Relaxed surfaces of AlMoO3 (P21/m)

Miller indices refer to the conventional cell with roughly a = 5.2 Å, b = 3.3 Å, c = 7.5 Å, beta = 105.2°. A slab's termination, or an adsorbate's site, needn't be the most stable one. Unless it was free, the lattice is the bulk crystal's, which may come from another functional.

A (001) slab with OH added as an adsorbate (16 Al, 1 H, 16 Mo and 49 O atoms, net moment 1 μB), relaxed in r2SCAN with the first 40 atoms held:
82
Lattice="6.3372 5.069 0 -6.3372 5.069 0 0 0 26.8371" pbc="T T F"
O -3.961 5.29 6.16
O -0.792 5.29 6.16
O 2.376 5.29 6.16
O 5.545 5.29 6.16
Al -5.545 4.633 6.638
Al -2.376 4.633 6.638
Al 0.792 4.633 6.638
Al 3.961 4.633 6.638
O -2.376 2.91 6.836
O 0.792 2.91 6.836
O -2.376 7.979 6.836
O 0.792 7.979 6.836
Mo -0.792 1.826 7.705
Mo -3.961 6.895 7.705
Mo -0.792 6.895 7.705
Mo 2.376 6.895 7.705
O -5.545 5.566 8.192
O -2.376 5.566 8.192
O 0.792 5.566 8.192
O 3.961 5.566 8.192
O -0.792 3.161 9.349
O 2.376 3.161 9.349
O -0.792 8.23 9.349
O 2.376 8.23 9.349
Mo 0.792 1.813 9.755
Mo -2.376 6.882 9.755
Mo 0.792 6.882 9.755
Mo 3.961 6.882 9.755
O -0.792 0.72 10.603
O -3.961 5.789 10.603
O -0.792 5.789 10.603
O 2.376 5.789 10.603
Al -3.961 4.098 10.989
Al -0.792 4.098 10.989
Al 2.376 4.098 10.989
Al -0.792 9.167 10.989
O -2.376 3.287 11.362
O 0.792 3.287 11.362
O 3.961 3.287 11.362
O 0.792 8.356 11.362
O -0.779 4.24 12.983
O 2.377 4.247 12.976
O -3.961 4.254 12.951
O -0.806 9.31 12.983
Al 0.799 3.416 13.345
Al 3.954 3.416 13.345
Al -2.383 3.46 13.35
Al 0.798 8.529 13.35
O 0.741 1.73 13.746
O -2.326 6.799 13.745
O 0.858 6.826 13.724
O 3.895 6.826 13.724
Mo -3.961 5.724 14.605
Mo -0.75 5.715 14.59
Mo 2.377 5.745 14.6
Mo 5.502 5.715 14.591
O -2.358 4.388 14.978
O 0.861 4.372 14.987
O 3.892 4.371 14.988
O 0.774 9.457 14.979
O 2.378 1.924 16.132
O 2.376 7.15 16.07
O -0.901 1.937 16.162
O -0.684 7.007 16.161
Mo 0.782 0.689 16.638
Mo -2.365 5.757 16.637
Mo 0.961 5.706 16.672
Mo 3.792 5.705 16.673
O -0.674 4.647 17.462
O 5.427 4.647 17.462
O -3.96 4.697 17.501
O 2.375 4.514 17.562
Al -0.785 2.916 17.692
Al -0.8 7.985 17.691
Al 2.377 8.053 17.697
O 0.757 2.175 18.162
O -2.41 2.288 18.162
O -2.34 7.242 18.162
O 0.825 7.358 18.161
Al 2.378 2.968 18.49
O 2.38 3.476 20.122
H 2.45 2.892 20.872

A (001) slab (16 Al, 16 Mo and 48 O atoms, net moment 2 μB), relaxed in r2SCAN with the first 40 atoms held:
80
Lattice="6.3372 5.069 0 -6.3372 5.069 0 0 0 26.8371" pbc="T T F"
O -3.961 5.29 6.16
O -0.792 5.29 6.16
O 2.376 5.29 6.16
O 5.545 5.29 6.16
Al -5.545 4.633 6.638
Al -2.376 4.633 6.638
Al 0.792 4.633 6.638
Al 3.961 4.633 6.638
O -2.376 2.91 6.836
O 0.792 2.91 6.836
O -2.376 7.979 6.836
O 0.792 7.979 6.836
Mo -0.792 1.826 7.705
Mo -3.961 6.895 7.705
Mo -0.792 6.895 7.705
Mo 2.376 6.895 7.705
O -5.545 5.566 8.192
O -2.376 5.566 8.192
O 0.792 5.566 8.192
O 3.961 5.566 8.192
O -0.792 3.161 9.349
O 2.376 3.161 9.349
O -0.792 8.23 9.349
O 2.376 8.23 9.349
Mo 0.792 1.813 9.755
Mo -2.376 6.882 9.755
Mo 0.792 6.882 9.755
Mo 3.961 6.882 9.755
O -0.792 0.72 10.603
O -3.961 5.789 10.603
O -0.792 5.789 10.603
O 2.376 5.789 10.603
Al -3.961 4.098 10.989
Al -0.792 4.098 10.989
Al 2.376 4.098 10.989
Al -0.792 9.167 10.989
O -2.376 3.287 11.362
O 0.792 3.287 11.362
O 3.961 3.287 11.362
O 0.792 8.356 11.362
O -3.961 4.242 12.978
O -0.784 4.245 12.977
O 2.376 4.25 12.961
O -0.801 9.314 12.977
Al -2.37 3.439 13.347
Al 0.785 8.508 13.347
Al 0.798 3.431 13.355
Al 3.955 3.431 13.355
O 0.769 6.811 13.713
O 3.984 6.811 13.713
O 0.789 1.742 13.759
O -2.373 6.811 13.759
Mo 2.376 5.759 14.528
Mo -3.961 5.708 14.594
Mo -0.775 5.714 14.59
Mo 5.528 5.714 14.59
O -2.362 4.363 14.989
O 0.832 4.381 14.983
O 3.921 4.381 14.983
O 0.778 9.432 14.989
O 2.376 7.168 16.033
O -0.88 1.913 16.183
O 2.376 1.916 16.187
O -0.704 6.982 16.183
Mo 0.734 0.61 16.647
Mo -2.318 5.679 16.647
Mo 0.976 5.703 16.663
Mo 3.777 5.703 16.663
O -0.69 4.607 17.474
O 5.443 4.607 17.474
O -3.961 4.67 17.502
O 2.376 4.501 17.605
Al -0.806 2.884 17.702
Al -0.778 7.953 17.702
Al 2.376 8.024 17.664
Al 2.376 2.775 17.768
O 0.755 2.173 18.205
O -2.421 2.269 18.183
O -2.339 7.242 18.205
O 0.837 7.338 18.183

A (001) slab (16 Al, 16 Mo and 48 O atoms), relaxed in HSE06+D4 with the first 40 atoms held:
80
Lattice="6.3372 5.069 0 -6.3372 5.069 0 0 0 26.8371" pbc="T T F"
O -3.961 5.29 6.16
O -0.792 5.29 6.16
O 2.376 5.29 6.16
O 5.545 5.29 6.16
Al -5.545 4.633 6.638
Al -2.376 4.633 6.638
Al 0.792 4.633 6.638
Al 3.961 4.633 6.638
O -2.376 2.91 6.836
O 0.792 2.91 6.836
O -2.376 7.979 6.836
O 0.792 7.979 6.836
Mo -0.792 1.826 7.705
Mo -3.961 6.895 7.705
Mo -0.792 6.895 7.705
Mo 2.376 6.895 7.705
O -5.545 5.566 8.192
O -2.376 5.566 8.192
O 0.792 5.566 8.192
O 3.961 5.566 8.192
O -0.792 3.161 9.349
O 2.376 3.161 9.349
O -0.792 8.23 9.349
O 2.376 8.23 9.349
Mo 0.792 1.813 9.755
Mo -2.376 6.882 9.755
Mo 0.792 6.882 9.755
Mo 3.961 6.882 9.755
O -0.792 0.72 10.603
O -3.961 5.789 10.603
O -0.792 5.789 10.603
O 2.376 5.789 10.603
Al -3.961 4.098 10.989
Al -0.792 4.098 10.989
Al 2.376 4.098 10.989
Al -0.792 9.167 10.989
O -2.376 3.287 11.362
O 0.792 3.287 11.362
O 3.961 3.287 11.362
O 0.792 8.356 11.362
O -3.961 4.24 12.949
O -0.792 4.24 12.949
O 2.376 4.24 12.949
O -0.792 9.309 12.949
Al -2.376 3.436 13.329
Al 0.792 3.436 13.329
Al 3.961 3.436 13.329
Al 0.792 8.505 13.329
O 0.792 1.748 13.697
O -2.376 6.817 13.697
O 0.792 6.817 13.697
O 3.961 6.817 13.697
Mo -0.792 0.66 14.503
Mo -3.961 5.729 14.503
Mo -0.792 5.729 14.503
Mo 2.376 5.729 14.503
O -2.376 4.407 14.936
O 0.792 4.407 14.936
O 3.961 4.407 14.936
O 0.792 9.476 14.936
O -0.792 1.958 16.072
O 2.376 1.958 16.072
O -0.792 7.027 16.072
O 2.376 7.027 16.072
Mo 0.792 0.655 16.576
Mo -2.376 5.724 16.576
Mo 0.792 5.724 16.576
Mo 3.961 5.724 16.576
O -3.961 4.643 17.407
O -0.792 4.643 17.407
O 2.376 4.643 17.407
O 5.545 4.643 17.407
Al -0.792 2.922 17.596
Al 2.376 2.922 17.596
Al -0.792 7.991 17.596
Al 2.376 7.991 17.596
O -2.376 2.271 18.081
O 0.792 2.271 18.081
O -2.376 7.34 18.081
O 0.792 7.34 18.081

A (001) slab with OH added as an adsorbate (16 Al, 1 H, 16 Mo and 49 O atoms, net moment 1 μB), relaxed in HSE06+D4 with the first 40 atoms held:
82
Lattice="6.3372 5.069 0 -6.3372 5.069 0 0 0 26.8371" pbc="T T F"
O -3.961 5.29 6.16
O -0.792 5.29 6.16
O 2.376 5.29 6.16
O 5.545 5.29 6.16
Al -5.545 4.633 6.638
Al -2.376 4.633 6.638
Al 0.792 4.633 6.638
Al 3.961 4.633 6.638
O -2.376 2.91 6.836
O 0.792 2.91 6.836
O -2.376 7.979 6.836
O 0.792 7.979 6.836
Mo -0.792 1.826 7.705
Mo -3.961 6.895 7.705
Mo -0.792 6.895 7.705
Mo 2.376 6.895 7.705
O -5.545 5.566 8.192
O -2.376 5.566 8.192
O 0.792 5.566 8.192
O 3.961 5.566 8.192
O -0.792 3.161 9.349
O 2.376 3.161 9.349
O -0.792 8.23 9.349
O 2.376 8.23 9.349
Mo 0.792 1.813 9.755
Mo -2.376 6.882 9.755
Mo 0.792 6.882 9.755
Mo 3.961 6.882 9.755
O -0.792 0.72 10.603
O -3.961 5.789 10.603
O -0.792 5.789 10.603
O 2.376 5.789 10.603
Al -3.961 4.098 10.989
Al -0.792 4.098 10.989
Al 2.376 4.098 10.989
Al -0.792 9.167 10.989
O -2.376 3.287 11.362
O 0.792 3.287 11.362
O 3.961 3.287 11.362
O 0.792 8.356 11.362
O -3.961 4.25 12.928
O -0.776 4.235 12.958
O 2.376 4.25 12.953
O -0.808 9.304 12.958
Al 0.802 3.419 13.325
Al 3.951 3.419 13.325
Al -2.383 3.463 13.331
Al 0.798 8.533 13.332
O 0.74 1.738 13.711
O -2.324 6.807 13.711
O 0.863 6.831 13.679
O 3.89 6.831 13.679
Mo -3.961 5.736 14.524
Mo -0.744 5.726 14.507
Mo 5.497 5.726 14.507
Mo 2.376 5.759 14.54
O -2.353 4.426 14.927
O 0.873 4.409 14.936
O 3.879 4.409 14.936
O 0.769 9.496 14.927
O 2.376 7.159 15.985
O -0.911 1.931 16.081
O 2.377 1.914 16.067
O -0.674 7 16.081
Mo 0.778 0.712 16.579
Mo 0.977 5.73 16.589
Mo 3.776 5.73 16.59
Mo -2.362 5.781 16.579
O -3.961 4.723 17.406
O -0.662 4.673 17.353
O 5.415 4.673 17.353
O 2.375 4.551 17.475
Al -0.788 2.945 17.58
Al -0.796 8.014 17.579
Al 2.376 8.084 17.595
O 0.75 2.211 18.06
O -2.413 2.319 18.053
O -2.333 7.278 18.062
O 0.828 7.388 18.053
Al 2.377 2.992 18.377
O 2.376 3.486 20.012
H 2.436 2.897 20.757
